Relaxed crystal structures

NF3 (P63), relaxed in r2SCAN+rVV10:
{"group": "P6_3", "cell": {"a": 5.087, "c": 4.836}, "sites": [["N", "2b", "1/3", "2/3", 0], ["F", "6c", 0.6136, 0.7895, 0.1287]]}

HF (Cmc21), relaxed in r2SCAN+rVV10:
{"group": "Cmc2_1", "cell": {"a": 3.132, "b": 5.087, "c": 4.114}, "sites": [["F", "4a", 0, 0.1292, 0.25], ["H", "4a", 0, 0.028, 0.4503]]}
